Relaxed crystal structures

CuAl2Cr3Se8 (R3m), relaxed in r2SCAN:
{"group": "R3m", "cell": {"a": 7.422, "c": 18.184}, "sites": [["Cu", "3a", 0, 0, 0], ["Al", "3a", 0, 0, 0.2503], ["Al", "3a", 0, 0, 0.6333], ["Cr", "9b", 0.1715, 0.8285, 0.458], ["Se", "3a", 0, 0, 0.3831], ["Se", "3a", 0, 0, 0.8678], ["Se", "9b", 0.1576, 0.8424, 0.7125], ["Se", "9b", 0.178, 0.822, 0.207]]}

Cd2Cr4SeS7 (R3m), relaxed in r2SCAN:
{"group": "R3m", "cell": {"a": 7.324, "c": 17.886}, "sites": [["Cd", "3a", 0, 0, 0], ["Cd", "3a", 0, 0, 0.2377], ["Cr", "3a", 0, 0, 0.6233], ["Cr", "9b", 0.1688, 0.8312, 0.457], ["Se", "3a", 0, 0, 0.3827], ["S", "3a", 0, 0, 0.8598], ["S", "9b", 0.1457, 0.8543, 0.7119], ["S", "9b", 0.1886, 0.8114, 0.2002]]}

Mg2Cr4SeS7 (R3m), relaxed in r2SCAN:
{"group": "R3m", "cell": {"a": 7.247, "c": 17.726}, "sites": [["Mg", "3a", 0, 0, 0], ["Mg", "3a", 0, 0, 0.2387], ["Cr", "3a", 0, 0, 0.6241], ["Cr", "9b", 0.1687, 0.8313, 0.4578], ["Se", "3a", 0, 0, 0.3811], ["S", "3a", 0, 0, 0.863], ["S", "9b", 0.1492, 0.8508, 0.7119], ["S", "9b", 0.1852, 0.8148, 0.202]]}

Mn2Cr4SeS7 (R3m), relaxed in r2SCAN:
{"group": "R3m", "cell": {"a": 7.199, "c": 17.565}, "sites": [["Mn", "3a", 0, 0, 0], ["Mn", "3a", 0, 0, 0.2374], ["Cr", "3a", 0, 0, 0.6238], ["Cr", "9b", 0.1695, 0.8305, 0.457], ["Se", "3a", 0, 0, 0.3789], ["S", "3a", 0, 0, 0.8641], ["S", "9b", 0.151, 0.849, 0.7106], ["S", "9b", 0.1834, 0.8166, 0.2017]]}

Mn2Cr4Se7S (R3m), relaxed in r2SCAN:
{"group": "R3m", "cell": {"a": 7.48, "c": 18.385}, "sites": [["Mn", "3a", 0, 0, 0], ["Mn", "3a", 0, 0, 0.2624], ["Cr", "3a", 0, 0, 0.627], ["Cr", "9b", 0.1642, 0.8358, 0.46], ["S", "3a", 0, 0, 0.3931], ["Se", "3a", 0, 0, 0.8643], ["Se", "9b", 0.1533, 0.8467, 0.7137], ["Se", "9b", 0.1791, 0.8209, 0.2081]]}

Mn2Cr4TeSe7 (R3m), relaxed in r2SCAN:
{"group": "R3m", "cell": {"a": 7.621, "c": 18.592}, "sites": [["Mn", "3a", 0, 0, 0], ["Mn", "3a", 0, 0, 0.2313], ["Cr", "3a", 0, 0, 0.6225], ["Cr", "9b", 0.17, 0.83, 0.4566], ["Te", "3a", 0, 0, 0.3749], ["Se", "3a", 0, 0, 0.8648], ["Se", "9b", 0.151, 0.849, 0.7099], ["Se", "9b", 0.1835, 0.8165, 0.2003]]}

MnCr2Te2Se2 (R3m), relaxed in r2SCAN:
{"group": "R3m", "cell": {"a": 7.833, "c": 19.271}, "sites": [["Mn", "3a", 0, 0, 0], ["Mn", "3a", 0, 0, 0.2504], ["Cr", "3a", 0, 0, 0.631], ["Cr", "9b", 0.1653, 0.8347, 0.4746], ["Te", "3a", 0, 0, 0.394], ["Se", "3a", 0, 0, 0.8726], ["Te", "9b", 0.1544, 0.8456, 0.7228], ["Se", "9b", 0.182, 0.818, 0.2157]]}

Mn2Cr4Te7Se (R3m), relaxed in r2SCAN:
{"group": "R3m", "cell": {"a": 8.059, "c": 19.843}, "sites": [["Mn", "3a", 0, 0, 0], ["Mn", "3a", 0, 0, 0.268], ["Cr", "3a", 0, 0, 0.6284], ["Cr", "9b", 0.1627, 0.8373, 0.4608], ["Se", "3a", 0, 0, 0.3958], ["Te", "3a", 0, 0, 0.8646], ["Te", "9b", 0.1543, 0.8457, 0.7147], ["Te", "9b", 0.1778, 0.8222, 0.2101]]}

Mn2Cr4Te7S (R3m), relaxed in r2SCAN:
{"group": "R3m", "cell": {"a": 7.997, "c": 19.764}, "sites": [["Mn", "3a", 0, 0, 0], ["Mn", "3a", 0, 0, 0.2796], ["Cr", "3a", 0, 0, 0.6309], ["Cr", "9b", 0.1597, 0.8403, 0.4627], ["S", "3a", 0, 0, 0.4025], ["Te", "3a", 0, 0, 0.8649], ["Te", "9b", 0.1553, 0.8447, 0.717], ["Te", "9b", 0.1759, 0.8241, 0.2139]]}

MnCr4GeSe8 (F-43m), relaxed in r2SCAN:
{"group": "F-43m", "cell": {"a": 10.757}, "sites": [["Mn", "4a", 0, 0, 0], ["Cr", "16e", 0.6256, 0.6256, 0.6256], ["Ge", "4c", 0.25, 0.25, 0.25], ["Se", "16e", 0.3898, 0.3898, 0.3898], ["Se", "16e", 0.8643, 0.8643, 0.8643]]}

Zn2Cr4SeS7 (R3m), relaxed in r2SCAN:
{"group": "R3m", "cell": {"a": 7.114, "c": 17.463}, "sites": [["Zn", "3a", 0, 0, 0], ["Zn", "3a", 0, 0, 0.2394], ["Cr", "3a", 0, 0, 0.6237], ["Cr", "9b", 0.1689, 0.8311, 0.4577], ["Se", "3a", 0, 0, 0.3785], ["S", "3a", 0, 0, 0.866], ["S", "9b", 0.1531, 0.8469, 0.7105], ["S", "9b", 0.1809, 0.8191, 0.2025]]}

MgCr5SeS7 (R3m), relaxed in r2SCAN:
{"group": "R3m", "cell": {"a": 7.248, "c": 17.469}, "sites": [["Mg", "3a", 0, 0, 0], ["Cr", "3a", 0, 0, 0.237], ["Cr", "3a", 0, 0, 0.6222], ["Cr", "9b", 0.1696, 0.8304, 0.4563], ["Se", "3a", 0, 0, 0.377], ["S", "3a", 0, 0, 0.862], ["S", "9b", 0.1494, 0.8506, 0.7104], ["S", "9b", 0.1826, 0.8174, 0.2018]]}

Fe2Cr4TeS7 (R3m), relaxed in r2SCAN:
{"group": "R3m", "cell": {"a": 7.162, "c": 17.439}, "sites": [["Fe", "3a", 0, 0, 0], ["Fe", "3a", 0, 0, 0.2186], ["Cr", "3a", 0, 0, 0.6217], ["Cr", "9b", 0.1724, 0.8276, 0.457], ["Te", "3a", 0, 0, 0.365], ["S", "3a", 0, 0, 0.8695], ["S", "9b", 0.1538, 0.8462, 0.709], ["S", "9b", 0.1825, 0.8175, 0.1995]]}
